Relaxed surfaces of Hf3Zr2Si4 (P41212)

Miller indices refer to the conventional cell with roughly a = 7.1 Å, c = 13.0 Å. A slab's termination, or an adsorbate's site, needn't be the most stable one. Unless it was free, the lattice is the bulk crystal's, which may come from another functional.

A (110) slab (36 Hf, 48 Si and 24 Zr atoms), relaxed in r2SCAN:
108
Lattice="10.0019 0 0 0 12.9259 0 0 0 28.4989" pbc="T T F"
Si 3.831 4.081 7.397
Si 9.505 4.273 7.398
Si 0.497 8.653 7.398
Si 6.171 8.845 7.397
Hf 5.001 6.463 7.531
Zr 1.711 6.033 7.746
Zr 8.291 6.893 7.746
Zr 6.731 3.738 7.813
Zr 3.271 9.188 7.813
Si 1.741 0.752 8.124
Si 8.261 12.174 8.124
Hf 9.292 1.699 8.397
Hf 0.71 11.227 8.397
Hf 4.241 1.677 8.503
Hf 5.761 11.249 8.503
Si 6.751 0.967 8.864
Si 3.251 11.959 8.864
Hf 1.758 3.234 9.155
Hf 8.244 9.692 9.155
Si 6.717 5.603 9.645
Si 3.285 7.322 9.645
Hf 4.262 4.835 10.003
Hf 9.282 4.855 10
Hf 0.72 8.071 10
Hf 5.739 8.091 10.003
Si 1.744 5.612 10.542
Si 8.258 7.314 10.542
Si 9.688 2.277 10.94
Si 0.314 10.649 10.94
Hf 5.001 0 10.95
Zr 1.72 0.405 11.002
Si 3.716 2.393 10.972
Zr 6.748 2.803 10.984
Zr 3.254 10.122 10.984
Si 6.286 10.533 10.972
Zr 8.282 12.521 11.002
Zr 1.732 3.647 12.526
Si 8.746 4.049 12.507
Si 4.693 4.168 12.513
Zr 6.728 6.042 12.541
Hf 0 6.463 12.518
Zr 3.274 6.883 12.541
Si 5.309 8.758 12.513
Si 1.256 8.877 12.507
Zr 8.27 9.279 12.526
Si 6.736 0.816 12.979
Si 3.266 12.109 12.979
Hf 4.266 1.633 13.494
Hf 9.257 1.595 13.499
Hf 0.745 11.331 13.499
Hf 5.736 11.293 13.494
Si 1.746 0.95 13.931
Si 8.256 11.976 13.931
Hf 6.743 3.231 14.249
Hf 3.259 9.694 14.249
Si 1.746 5.513 14.568
Si 8.256 7.413 14.568
Hf 4.266 4.83 15.005
Hf 9.257 4.868 15
Hf 0.745 8.058 15
Hf 5.736 8.096 15.005
Si 6.736 5.646 15.52
Si 3.266 7.279 15.52
Hf 0 0 15.98
Zr 6.728 0.421 15.958
Si 4.693 2.295 15.986
Si 8.746 2.414 15.992
Zr 1.732 2.816 15.973
Zr 8.27 10.11 15.973
Si 1.256 10.512 15.992
Si 5.309 10.631 15.986
Zr 3.274 12.505 15.958
Zr 6.748 3.66 17.515
Si 3.716 4.07 17.527
Zr 1.72 6.058 17.497
Hf 5.001 6.463 17.549
Zr 8.282 6.868 17.497
Si 6.286 8.856 17.527
Zr 3.254 9.266 17.515
Si 9.688 4.186 17.559
Si 0.314 8.74 17.559
Si 1.744 0.851 17.957
Si 8.258 12.075 17.957
Hf 4.262 1.628 18.496
Hf 9.282 1.608 18.499
Hf 0.72 11.318 18.499
Hf 5.739 11.298 18.496
Si 6.717 0.86 18.854
Si 3.285 12.066 18.854
Hf 1.758 3.229 19.344
Hf 8.244 9.697 19.344
Si 6.751 5.496 19.634
Si 3.251 7.43 19.634
Hf 4.241 4.786 19.996
Hf 5.761 8.14 19.996
Hf 9.292 4.764 20.102
Hf 0.71 8.162 20.102
Si 1.741 5.711 20.374
Si 8.261 7.215 20.374
Zr 6.731 2.725 20.686
Zr 3.271 10.201 20.686
Zr 1.711 0.43 20.753
Zr 8.291 12.496 20.753
Hf 5.001 0 20.968
Si 9.505 2.19 21.101
Si 3.831 2.382 21.102
Si 6.171 10.544 21.102
Si 0.497 10.736 21.101

A (110) slab (36 Hf, 48 Si and 24 Zr atoms), relaxed in r2SCAN:
108
Lattice="10.0019 0 0 0 12.9259 0 0 0 30.0029" pbc="T T F"
Hf 8.295 9.832 7.673
Si 6.831 5.344 7.968
Si 3.233 7.554 7.957
Hf 9.381 4.803 8.31
Hf 4.296 5.013 8.291
Hf 5.739 7.873 8.314
Hf 0.71 8.121 8.308
Si 8.258 7.3 8.705
Si 1.802 5.725 8.774
Si 3.839 2.429 9.039
Si 6.179 10.486 9.049
Si 0.42 10.753 8.998
Si 9.521 2.212 9.104
Hf 4.998 0.011 9.198
Zr 6.718 2.817 9.37
Zr 3.27 10.092 9.354
Zr 1.756 0.52 9.462
Zr 8.252 12.433 9.485
Zr 1.717 3.64 10.656
Hf 9.996 6.464 10.74
Zr 8.28 9.295 10.745
Si 8.772 4.026 10.765
Si 4.674 4.177 10.76
Zr 6.735 6.031 10.809
Zr 3.296 6.902 10.84
Si 5.346 8.745 10.777
Si 1.237 8.884 10.78
Si 3.294 12.134 11.248
Si 6.683 0.804 11.266
Hf 9.234 1.573 11.735
Hf 4.238 1.689 11.707
Hf 0.758 11.341 11.718
Hf 5.743 11.253 11.712
Si 1.737 0.948 12.22
Si 8.258 11.952 12.218
Hf 6.737 3.226 12.508
Hf 3.264 9.691 12.508
Si 1.746 5.482 12.791
Si 8.263 7.412 12.806
Hf 9.259 4.866 13.239
Hf 4.265 4.823 13.261
Hf 0.753 8.027 13.252
Hf 5.731 8.077 13.27
Si 6.749 5.636 13.762
Si 3.258 7.273 13.764
Zr 6.719 0.413 14.231
Si 4.682 2.281 14.232
Si 8.745 2.409 14.232
Zr 1.74 2.798 14.247
Zr 8.27 10.107 14.238
Si 1.246 10.502 14.225
Si 5.321 10.629 14.232
Zr 3.277 12.487 14.218
Hf 10.001 12.918 14.231
Zr 6.733 3.644 15.765
Si 3.755 4.039 15.778
Si 9.682 4.166 15.771
Zr 1.724 6.024 15.785
Hf 5.002 6.455 15.772
Zr 8.284 6.876 15.772
Si 0.319 8.743 15.771
Si 6.258 8.872 15.771
Zr 3.261 9.261 15.756
Si 1.743 0.81 16.239
Si 8.254 12.099 16.241
Hf 9.272 1.614 16.733
Hf 0.736 11.286 16.742
Hf 4.248 1.564 16.751
Hf 5.744 11.329 16.764
Si 6.74 0.949 17.197
Si 3.255 11.945 17.212
Hf 1.737 3.228 17.495
Hf 8.266 9.689 17.495
Si 6.745 5.489 17.785
Si 3.264 7.411 17.783
Hf 9.26 4.79 18.29
Hf 4.243 4.878 18.285
Hf 5.769 8.036 18.268
Hf 0.763 8.152 18.295
Si 8.32 7.267 18.737
Si 1.707 5.671 18.755
Zr 1.705 0.439 19.162
Si 9.657 2.282 19.226
Si 3.764 2.421 19.223
Si 6.231 10.489 19.238
Si 0.326 10.64 19.243
Zr 8.268 12.494 19.194
Hf 5.007 0.001 19.263
Zr 6.722 2.832 19.258
Zr 3.284 10.103 19.347
Zr 6.751 5.97 20.518
Zr 3.245 6.983 20.541
Zr 1.731 3.629 20.649
Zr 8.285 9.28 20.633
Hf 0.003 6.474 20.805
Si 5.482 8.674 20.898
Si 8.824 4.023 20.954
Si 4.581 4.29 21.005
Si 1.162 8.892 20.964
Si 3.199 12.188 21.229
Si 6.745 0.837 21.297
Hf 9.264 1.41 21.689
Hf 4.291 1.658 21.695
Hf 5.621 11.266 21.693
Hf 0.705 11.476 21.712
Si 1.768 1.091 22.046
Si 8.172 11.807 22.035
Hf 6.708 3.369 22.33

A (101) slab (24 Hf, 32 Si and 16 Zr atoms), relaxed in r2SCAN:
72
Lattice="7.0724 0 0 0 14.7343 0 0 0 27.3196" pbc="T T F"
Si 5.84 3.502 7.543
Si 4.418 14.466 7.631
Zr 6.788 1.067 8.033
Si 2.288 6.78 8.158
Hf 3.674 2.168 8.296
Zr 1.086 4.419 8.639
Si 5.774 10.076 8.715
Hf 4.548 5.421 8.906
Hf 6.02 12.806 9.005
Hf 1.246 10.718 9.228
Zr 7.049 7.761 9.272
Hf 3.568 8.677 9.512
Zr 2.465 13.768 9.618
Si 3.924 11.327 9.786
Si 4.896 0.36 9.906
Si 1.487 1.928 9.917
Hf 5.822 2.888 10.306
Si 3.21 3.717 10.465
Si 6.692 5.436 10.676
Hf 2.321 6.23 10.932
Si 4.968 7.18 11.126
Si 0.378 12.406 11.196
Si 1.482 8.804 11.251
Hf 7.064 0.368 11.442
Zr 6.011 10.027 11.583
Hf 4.775 13.052 11.782
Zr 3.52 1.389 12.073
Hf 1.061 3.679 12.087
Hf 2.531 11.09 12.093
Si 2.086 13.783 12.431
Zr 4.616 4.735 12.687
Hf 0.012 7.087 12.76
Si 6.061 2.408 13.054
Zr 3.552 8.083 13.297
Si 2.112 5.663 13.605
Si 1.033 9.497 13.603
Si 5.648 0.024 13.715
Si 4.569 10.924 13.717
Zr 0.015 12.339 14.022
Si 2.524 3.28 14.265
Zr 1.08 0.953 14.632
Hf 3.548 13.335 14.56
Si 5.623 6.639 14.889
Hf 4.598 2.009 15.232
Zr 7.056 4.298 15.247
Hf 6.068 9.332 15.226
Hf 1.239 7.37 15.537
Zr 2.474 10.395 15.736
Hf 3.527 5.319 15.878
Si 3.914 8.016 16.124
Si 5.018 11.618 16.069
Si 1.432 13.242 16.194
Hf 5.857 14.191 16.387
Si 3.156 0.252 16.643
Si 6.746 1.97 16.854
Hf 2.286 2.8 17.013
Si 5.023 3.76 17.403
Si 1.359 5.328 17.413
Si 0.388 9.094 17.533
Zr 6.001 6.654 17.702
Hf 0.032 11.744 17.808
Zr 3.513 12.661 18.047
Hf 4.782 9.704 18.092
Hf 2.483 7.616 18.315
Hf 1.012 0.266 18.414
Si 2.238 10.346 18.604
Zr 4.623 1.268 18.68
Hf 0.138 3.519 19.024
Si 5.824 13.642 19.162
Zr 3.252 4.62 19.286
Si 0.881 5.956 19.688
Si 2.304 2.185 19.776

A (100) slab (24 Hf, 32 Si and 16 Zr atoms), relaxed in r2SCAN:
72
Lattice="7.0724 0 0 0 12.9259 0 0 0 29.8441" pbc="T T F"
Si 4.683 4.037 7.491
Hf 6.06 1.781 7.882
Zr 2.37 2.725 8.119
Hf 6.914 4.793 8.796
Si 5.754 12.077 8.862
Hf 1.204 12.907 9.011
Zr 3.743 6.013 9.133
Si 3.92 0.74 9.209
Si 6.228 7.31 9.388
Si 2.373 8.768 9.937
Si 0.329 2.382 10.004
Hf 4.767 3.213 10.203
Hf 3.542 11.168 10.202
Si 2.04 4.246 10.361
Zr 7.01 10.166 10.388
Si 5.693 5.629 11.075
Hf 4.572 8.087 11.347
Zr 5.984 0.457 11.416
Hf 2.496 1.654 11.364
Zr 1.092 6.873 11.418
Si 1.452 12.122 11.662
Si 4.972 10.667 12.341
Hf 3.548 4.826 12.434
Zr 0.007 3.654 12.496
Hf 2.302 9.707 12.616
Si 6.707 8.886 12.823
Si 4.541 2.294 12.862
Si 1.029 0.962 13.464
Si 3.197 7.286 13.507
Hf 5.844 6.467 13.71
Hf 0.009 11.358 13.827
Zr 3.532 12.5 13.819
Si 1.463 5.515 13.943
Si 4.959 4.056 14.6
Hf 6.024 1.596 14.93
Zr 2.451 2.821 14.947
Hf 1.048 8.059 14.914
Zr 4.621 9.284 14.897
Si 2.114 10.519 15.244
Si 5.609 11.978 15.901
Hf 7.064 4.895 16.017
Zr 3.541 6.037 16.025
Hf 1.228 0.004 16.134
Si 3.876 0.823 16.338
Si 6.043 7.425 16.38
Si 0.366 2.423 17.021
Si 2.531 8.757 16.982
Hf 4.771 3.244 17.228
Zr 7.065 10.117 17.348
Hf 3.524 11.289 17.41
Si 2.101 4.204 17.503
Si 5.62 5.659 18.182
Zr 5.98 0.41 18.426
Zr 1.089 6.92 18.429
Hf 2.5 1.624 18.497
Hf 4.577 8.117 18.48
Si 1.379 12.092 18.769
Zr 0.062 3.703 19.456
Si 5.032 10.709 19.483
Hf 3.53 4.705 19.642
Hf 2.305 9.676 19.642
Si 6.743 8.845 19.84
Si 4.7 2.305 19.907
Si 0.844 0.847 20.456
Si 3.153 7.203 20.635
Zr 3.329 12.476 20.711
Hf 5.869 6.445 20.833
Si 1.318 5.614 20.982
Hf 0.159 11.256 21.048
Zr 4.703 9.188 21.725
Hf 1.012 8.244 21.962
Si 2.389 10.5 22.353

A (001) slab (12 Hf, 16 Si and 8 Zr atoms), relaxed in r2SCAN with the first 13 atoms held:
36
Lattice="7.0724 0 0 0 7.0724 0 0 0 27.4852" pbc="T T F"
Si 0.35 2.116 11.545
Si 4.561 4.983 11.667
Hf 2.492 3.529 12.328
Hf 6.028 0.007 12.367
Si 1.024 5.626 13.028
Si 3.886 1.42 13.149
Zr 5.998 3.547 13.522
Hf 1.235 1.235 13.963
Zr 3.547 5.998 14.404
Si 1.42 3.886 14.777
Si 5.626 1.024 14.898
Hf 3.529 2.492 15.598
Hf 0.007 6.028 15.559
Hf 5.968 5.732 7.601
Si 5.464 3.18 8.134
Zr 3.612 0.969 8.205
Si 1.474 6.223 8.405
Hf 6.979 1.175 9.037
Hf 3.439 4.655 9.144
Si 2.107 2.486 9.864
Si 5.047 6.661 9.92
Zr 7.065 4.622 10.212
Hf 4.766 2.306 10.727
Zr 2.488 0 11.203
Si 4.962 4.574 16.303
Si 2.115 0.329 16.405
Zr 0.004 2.488 16.686
Hf 2.279 4.75 17.194
Zr 4.578 7.023 17.848
Si 6.655 4.996 18.004
Si 2.509 2.066 18.064
Hf 4.557 3.551 18.828
Hf 1.059 7.013 18.87
Si 6.202 1.612 19.404
Zr 1.028 3.529 19.714
Si 2.993 5.46 19.818

A (111) slab (36 Hf, 48 Si and 24 Zr atoms), relaxed in r2SCAN with the first 36 atoms held:
108
Lattice="10.0019 0 0 5.001 13.8596 0 0 0 28.5088" pbc="T T F"
Zr 6.734 2.638 12.164
Zr 3.252 7.023 12.231
Hf 10.002 3.049 12.325
Si 6.25 7.367 12.376
Si 10.3 7.478 12.423
Zr 3.268 3.461 12.482
Hf 11.748 13.264 12.788
Zr 8.269 9.209 13.093
Si 5.3 5.191 13.153
Si 11.251 5.302 13.2
Zr 8.253 5.647 13.344
Hf 5.001 9.621 13.25
Zr 11.735 10.031 13.411
Si 1.747 1.439 13.895
Hf 4.267 0.625 14.057
Hf 9.258 0.665 14.062
Si 9.703 11.762 14.08
Si 13.754 11.876 14.12
Zr 6.749 12.228 14.245
Si 8.255 3.183 14.57
Si 6.745 1.209 14.825
Si 3.257 8.138 14.827
Hf 5.735 7.189 15.002
Hf 10.746 7.222 15.025
Hf 3.255 5.432 15.12
Hf 10.746 3.643 15.214
Hf 5.735 3.675 15.237
Si 3.257 2.727 15.412
Si 6.745 9.656 15.415
Si 8.255 7.682 15.67
Zr 11.75 12.496 15.995
Si 8.753 12.848 16.119
Hf 4.267 10.239 16.182
Hf 9.258 10.2 16.177
Si 4.702 12.962 16.16
Si 11.749 9.426 16.345
Si 11.208 9.237 7.642
Hf 4.792 4.823 7.704
Si 5.522 9.466 7.724
Zr 1.663 4.419 7.849
Zr 8.292 8.876 7.856
Hf 1.772 1.177 8.14
Zr 8.269 5.333 8.165
Si 10.396 7.029 8.313
Si 6.178 7.12 8.359
Hf 9.979 11.413 8.549
Zr 13.299 10.814 8.601
Zr 3.281 7.523 8.797
Si 6.715 3.195 9.038
Zr 6.731 11.79 9
Si 14.611 13.6 9.138
Hf 9.321 2.523 9.336
Si 8.79 13.716 9.263
Hf 4.228 2.533 9.474
Zr 6.713 0.17 9.667
Si 3.254 5.022 9.94
Si 1.737 2.971 10.203
Hf 10.768 8.954 10.324
Si 8.318 9.963 10.258
Hf 5.751 9.015 10.354
Hf 5.747 5.46 10.516
Hf 10.717 5.495 10.549
Hf 8.253 7.236 10.468
Si 11.712 11.457 10.729
Si 8.242 4.519 10.792
Si 13.267 9.471 11.033
Zr 1.721 0.42 11.299
Si 8.765 0.809 11.414
Si 4.68 0.925 11.499
Hf 14.253 12.032 11.459
Hf 9.258 12.109 11.511
Si 6.739 11.237 11.719
Zr 1.707 0.846 16.81
Zr 8.26 5.211 16.897
Hf 5.017 1.249 17.006
Si 11.254 5.546 17.043
Zr 8.253 1.66 17.119
Si 5.331 5.676 17.089
Hf 6.741 11.453 17.436
Zr 3.299 7.419 17.681
Si 10.299 3.354 17.817
Si 6.253 3.529 17.876
Hf 10.014 7.781 17.908
Zr 3.251 3.833 18.012
Zr 6.722 8.211 18.003
Si 11.748 13.515 18.581
Si 4.678 9.904 18.71
Si 8.769 10.012 18.747
Hf 9.238 12.68 18.742
Hf 14.3 12.674 18.84
Zr 11.766 10.372 19.044
Si 3.221 1.347 19.165
Si 6.746 13.32 19.417
Si 8.252 6.367 19.489
Hf 10.691 5.324 19.658
Hf 5.771 5.496 19.729
Hf 8.228 3.626 19.753
Hf 10.663 1.837 19.897
Hf 5.706 1.957 19.859
Si 8.19 0.98 19.965
Si 11.804 7.752 20.016
Si 3.237 5.764 20.123
Zr 6.752 10.668 20.451
Hf 4.282 8.247 20.738
Hf 9.388 8.429 20.788
Si 3.973 10.853 20.779
Si 9.574 11.027 20.78
Si 6.818 7.848 20.893

A (201) slab (36 Hf, 48 Si and 24 Zr atoms), relaxed in r2SCAN:
108
Lattice="7.0724 0 0 0 26.8018 0 0 0 25.2295" pbc="T T F"
Hf 6.166 1.791 7.616
Si 1.763 5.63 7.671
Hf 5.76 6.566 7.713
Si 3.285 7.447 7.717
Si 5.815 25.808 7.792
Si 4.864 4.096 7.928
Si 2.326 22.357 7.977
Zr 2.446 2.743 8.087
Si 5.855 18.905 8.135
Hf 1.272 26.553 8.205
Si 3.981 0.435 8.532
Zr 0.017 23.604 8.831
Hf 3.612 24.548 8.844
Zr 1.088 20.137 8.95
Hf 4.572 21.146 8.992
Hf 7.044 11.134 9.109
Si 4.284 15.234 9.119
Hf 3.647 17.824 9.147
Hf 1.105 7.789 9.179
Zr 6.786 16.559 9.202
Si 0.995 13.618 9.286
Hf 0.074 4.5 9.413
Zr 3.392 12.263 9.574
Zr 4.491 8.906 9.732
Si 0.427 1.791 9.816
Zr 3.573 5.58 9.933
Hf 4.838 2.531 10.216
Si 1.994 10.012 10.311
Si 6.094 6.827 10.495
Si 1.536 25.057 10.525
Zr 6.056 26.338 10.609
Si 2.108 3.38 10.746
Si 6.714 21.599 10.7
Si 5.004 23.413 10.742
Hf 5.891 13.948 10.817
Si 1.444 17.981 10.77
Hf 2.352 22.443 10.776
Hf 2.593 0.673 10.895
Hf 5.802 19.009 10.931
Si 3.193 19.864 10.892
Si 5.511 11.217 11.187
Zr 2.34 15.148 11.2
Si 4.83 16.436 11.166
Si 2.494 7.884 11.479
Si 5.685 4.634 11.71
Hf 1.111 12.115 11.716
Si 3.775 12.87 12.145
Zr 7.021 9.113 12.198
Zr 1.104 5.732 12.406
Hf 0.065 23.698 12.358
Si 4.629 0.882 12.522
Hf 1.066 20.208 12.501
Zr 0.066 2.331 12.558
Hf 3.465 10.214 12.574
Hf 4.602 6.912 12.729
Hf 7.001 16.906 12.655
Zr 3.602 24.789 12.672
Si 1.093 26.237 12.707
Zr 4.64 21.387 12.824
Hf 3.601 3.421 12.872
Zr 3.485 18.006 13.032
Si 0.239 14.249 13.084
Hf 4.648 15.005 13.514
Si 2.148 22.486 13.519
Si 6.03 19.235 13.751
Zr 5.876 11.972 14.029
Si 1.974 15.903 14.042
Si 1.294 10.683 14.063
Si 6.729 7.255 14.338
Hf 2.266 8.11 14.299
Hf 6.129 26.446 14.334
Hf 2.355 13.171 14.413
Si 1.468 3.706 14.488
Hf 5.888 4.677 14.454
Si 3.178 5.52 14.529
Si 4.98 9.138 14.46
Si 5.645 23.74 14.483
Zr 2.52 0.782 14.62
Si 5.072 2.062 14.704
Si 2.558 20.293 14.735
Si 5.53 17.108 14.919
Hf 1.302 24.588 15.014
Zr 0.037 21.539 15.297
Si 3.963 25.329 15.414
Zr 0.955 18.214 15.497
Zr 6.928 14.856 15.656
Hf 3.61 22.619 15.817
Si 4.531 13.502 15.943
Zr 3.25 10.56 16.027
Hf 0.111 9.296 16.083
Si 0.748 11.886 16.11
Hf 3.508 15.985 16.12
Hf 4.641 19.331 16.051
Hf 1.036 5.973 16.238
Zr 4.624 6.982 16.28
Hf 0.076 2.572 16.385
Zr 3.553 3.515 16.398
Si 0.445 26.684 16.697
Hf 4.808 0.566 17.024
Si 2.319 8.215 17.095
Zr 5.983 24.376 17.143
Si 5.862 4.762 17.253
Si 1.328 23.023 17.302
Si 2.279 1.312 17.437
Si 6.821 19.672 17.512
Hf 2.223 20.553 17.517
Si 5.299 21.489 17.558
Hf 2.63 25.329 17.614

A (102) slab (36 Hf, 48 Si and 24 Zr atoms), relaxed in r2SCAN:
108
Lattice="7.0724 0 0 0 19.1613 0 0 0 30.1117" pbc="T T F"
Zr 6.962 4.955 7.833
Si 5.73 7.306 7.952
Si 6.643 2.307 8.215
Hf 3.542 5.756 8.437
Si 4.428 11.83 8.351
Hf 2.323 2.951 8.656
Hf 1.219 7.728 8.684
Hf 0.967 0.323 9.107
Hf 6.013 9.823 9.114
Si 4.952 3.725 9.241
Zr 6.82 12.943 9.162
Si 3.908 8.188 9.388
Si 5.82 15.411 9.409
Si 6.207 17.817 9.654
Hf 3.657 13.912 9.759
Si 1.473 5.24 9.947
Zr 2.453 10.556 10.001
Zr 4.732 0.977 10.11
Zr 5.994 6.355 10.668
Si 4.893 11.702 10.704
Hf 0.007 3.156 10.783
Zr 1.066 16.012 10.779
Si 2.491 18.383 11.015
Si 2.143 1.636 11.104
Si 0.361 8.729 11.064
Si 1.478 13.209 11.228
Hf 4.56 16.803 11.387
Hf 2.518 7.185 11.472
Zr 3.565 3.975 11.612
Hf 4.768 9.174 11.826
Hf 5.832 13.985 11.864
Hf 7.067 11.22 12.154
Si 3.2 14.697 12.298
Zr 7.069 19.002 12.299
Si 1.034 5.184 12.39
Si 5.616 2.122 12.68
Si 2.084 9.648 12.66
Si 4.559 6.586 12.979
Zr 3.509 11.993 13.079
Si 6.696 16.278 13.057
Hf 3.527 0.577 13.156
Hf 1.239 2.588 13.508
Hf 2.296 16.97 13.503
Zr 0.013 7.792 13.727
Hf 1.056 14.159 13.833
Hf 6.032 4.572 13.856
Si 4.975 17.754 14.029
Si 3.884 3.012 14.232
Si 5.652 10.171 14.213
Si 6.051 12.636 14.331
Hf 3.536 8.592 14.556
Si 1.418 0.088 14.693
Zr 2.457 5.397 14.718
Zr 4.604 14.955 14.726
Zr 5.993 1.17 15.394
Si 4.954 6.479 15.418
Zr 1.068 10.774 15.385
Hf 0 17.137 15.556
Si 2.515 13.092 15.781
Si 0.347 3.555 15.88
Si 2.116 15.557 15.899
Si 1.439 7.975 16.083
Hf 2.496 1.995 16.256
Hf 4.592 11.569 16.279
Zr 3.55 17.936 16.384
Hf 4.775 3.979 16.603
Hf 5.833 8.759 16.609
Hf 7.063 5.99 16.956
Zr 7.045 13.735 17.033
Si 3.16 9.451 17.054
Si 1.023 19.143 17.132
Si 2.08 4.445 17.432
Si 5.62 16.08 17.452
Si 4.57 1.383 17.722
Zr 3.532 6.726 17.813
Si 6.736 11.031 17.813
Hf 3.531 14.508 17.958
Hf 2.296 11.743 18.247
Hf 1.232 16.555 18.286
Zr 0.029 2.592 18.5
Hf 6.054 18.543 18.64
Hf 1.023 8.926 18.725
Si 5.014 12.519 18.884
Si 5.679 4.931 19.008
Si 3.897 17 19.048
Si 6.027 7.346 19.097
Hf 3.544 3.411 19.329
Zr 4.602 9.717 19.333
Zr 2.458 0.212 19.444
Si 1.357 14.026 19.408
Zr 1.196 5.59 20.002
Zr 5.989 15.172 20.111
Si 5.009 1.327 20.165
Hf 0.121 11.816 20.353
Si 2.671 7.911 20.458
Si 2.284 10.318 20.703
Si 0.371 17.54 20.724
Si 1.416 2.842 20.871
Zr 3.283 12.785 20.95
Hf 4.503 6.244 21.004
Hf 2.476 15.906 20.998
Hf 4.755 18.001 21.428
Hf 5.859 3.616 21.455
Hf 0.006 0.811 21.675
Si 0.892 13.898 21.76
Si 3.107 4.26 21.896
Si 2.194 18.422 22.16
Zr 3.426 1.612 22.279

A (211) slab (48 Hf, 64 Si and 32 Zr atoms), relaxed in r2SCAN with the first 55 atoms held:
144
Lattice="14.7343 0 0 6.7895 14.2828 0 0 0 27.198" pbc="T T F"
Hf 2.535 1.057 11.356
Si 14.56 1.536 11.545
Si 11.598 6.573 11.482
Si 16.733 13.576 11.561
Zr 6.986 7.728 11.658
Hf 11.695 12.671 11.682
Si 6.047 10.308 11.842
Si 4.155 3.089 11.886
Zr 9.3 5.027 11.973
Hf 7.4 0.067 12.138
Zr 12.291 9.395 12.305
Hf 18.368 11.561 12.299
Hf 14.142 6.674 12.443
Hf 9.936 1.757 12.622
Zr 16.001 3.959 12.557
Hf 18.674 8.55 12.602
Zr 6.611 13.138 12.645
Si 4.854 0.838 12.714
Si 9.873 7.862 12.75
Hf 4.273 5.497 12.895
Zr 8.935 10.442 12.932
Hf 6.569 2.844 13.197
Si 13.723 11.813 13.342
Si 18.458 14.01 13.316
Si 6.982 5.416 13.404
Si 16.687 6.777 13.399
Si 1.17 1.366 13.644
Zr 15.637 9.396 13.554
Hf 13.241 1.748 13.838
Hf 9.657 13.531 13.833
Si 11.214 3.613 13.945
Si 13.583 4.406 13.949
Si 11.353 11.412 14.026
Hf 11.606 6.23 14.143
Si 5.637 7.309 14.328
Hf 5.929 9.949 14.428
Zr 16.04 12.845 14.409
Si 8.203 1.182 14.554
Si 13.339 8.185 14.633
Si 17.955 10.428 14.617
Zr 3.591 2.338 14.73
Hf 8.3 7.28 14.754
Si 2.652 4.918 14.914
Si 7.55 11.982 14.958
Zr 12.694 13.919 15.046
Hf 10.795 8.96 15.21
Zr 8.897 4.005 15.377
Hf 14.973 6.171 15.371
Hf 10.747 1.284 15.515
Zr 19.396 12.851 15.629
Hf 15.279 3.16 15.674
Zr 17.951 7.747 15.717
Hf 13.331 10.649 15.694
Si 6.479 2.472 15.822
Si 8.249 9.73 15.786
Si 8.168 12.259 7.504
Hf 9.608 10.051 7.72
Hf 20.206 12.322 7.762
Si 18.09 14.244 7.833
Si 13.513 0.783 7.911
Si 11.512 8.231 7.925
Hf 11.652 2.64 8.033
Si 5.564 3.694 8.224
Hf 5.804 6.304 8.274
Si 14.97 12.003 8.369
Si 18.028 7.113 8.468
Zr 15.912 9.464 8.526
Hf 8.207 3.701 8.582
Si 13.26 4.618 8.65
Si 2.771 1.576 8.76
Si 7.378 8.436 8.765
Zr 10.37 13.151 8.839
Hf 10.77 5.524 8.972
Zr 12.737 10.411 9.105
Hf 14.987 2.624 9.152
Zr 9.016 0.48 9.346
Hf 17.519 12.058 9.297
Hf 13.317 7.173 9.519
Si 13.271 13.294 9.539
Hf 7.362 13.93 9.493
Zr 3.239 4.343 9.606
Si 8.209 6.188 9.602
Zr 4.645 9.402 9.566
Hf 7.671 10.84 9.831
Zr 5.502 1.577 9.932
Hf 9.901 8.219 10.108
Si 10.313 2.946 10.232
Si 15.065 5.081 10.207
Si 10.363 10.793 10.312
Si 20.07 12.165 10.329
Zr 12.234 0.504 10.533
Si 4.55 6.78 10.564
Hf 6.253 4.644 10.776
Hf 16.634 7.164 10.756
Si 7.956 2.513 10.935
Si 14.581 9.019 10.88
Si 16.964 9.829 10.919
Hf 14.97 11.649 11.068
Si 9.021 12.692 11.278
Zr 12.639 3.92 11.374
Hf 0.87 0.096 15.984
Zr 5.535 5.081 15.993
Si 15.052 8.679 16.34
Hf 9.979 11.724 16.285
Si 10.349 6.398 16.449
Si 3.617 0.029 16.462
Si 13.266 1.354 16.456
Zr 12.283 4.052 16.53
Si 19.312 10.285 16.722
Hf 6.248 8.124 16.879
Hf 16.655 10.646 16.912
Si 14.622 12.464 16.994
Si 17.027 13.29 17.019
Si 7.972 5.988 17.101
Hf 8.223 0.834 17.221
Zr 12.734 7.49 17.31
Si 2.276 1.901 17.423
Hf 2.508 4.547 17.531
Si 10.002 2.853 17.663
Zr 7.003 11.255 17.701
Si 14.605 5.137 17.834
Si 11.583 10.012 17.791
Hf 4.939 1.873 17.937
Zr 9.198 8.501 17.98
Si 4.138 6.62 18.124
Zr 12.201 12.848 18.245
Si 20.817 13.849 18.231
Hf 7.455 3.528 18.371
Zr 16.117 7.549 18.44
Hf 11.533 0.82 18.479
Zr 14.523 2.378 18.552
Hf 14.198 10.154 18.593
Zr 8.959 13.763 18.724
Si 4.948 4.422 18.758
Hf 9.928 5.237 18.817
Hf 18.751 12.07 18.758
Si 9.72 11.241 18.931
Hf 19.011 9.101 19.013
Si 11.895 3.464 19.21
Hf 6.718 6.417 19.309
Si 6.791 0.594 19.421
Si 6.919 9.054 19.447
Zr 15.732 12.878 19.406
Si 16.678 10.253 19.646
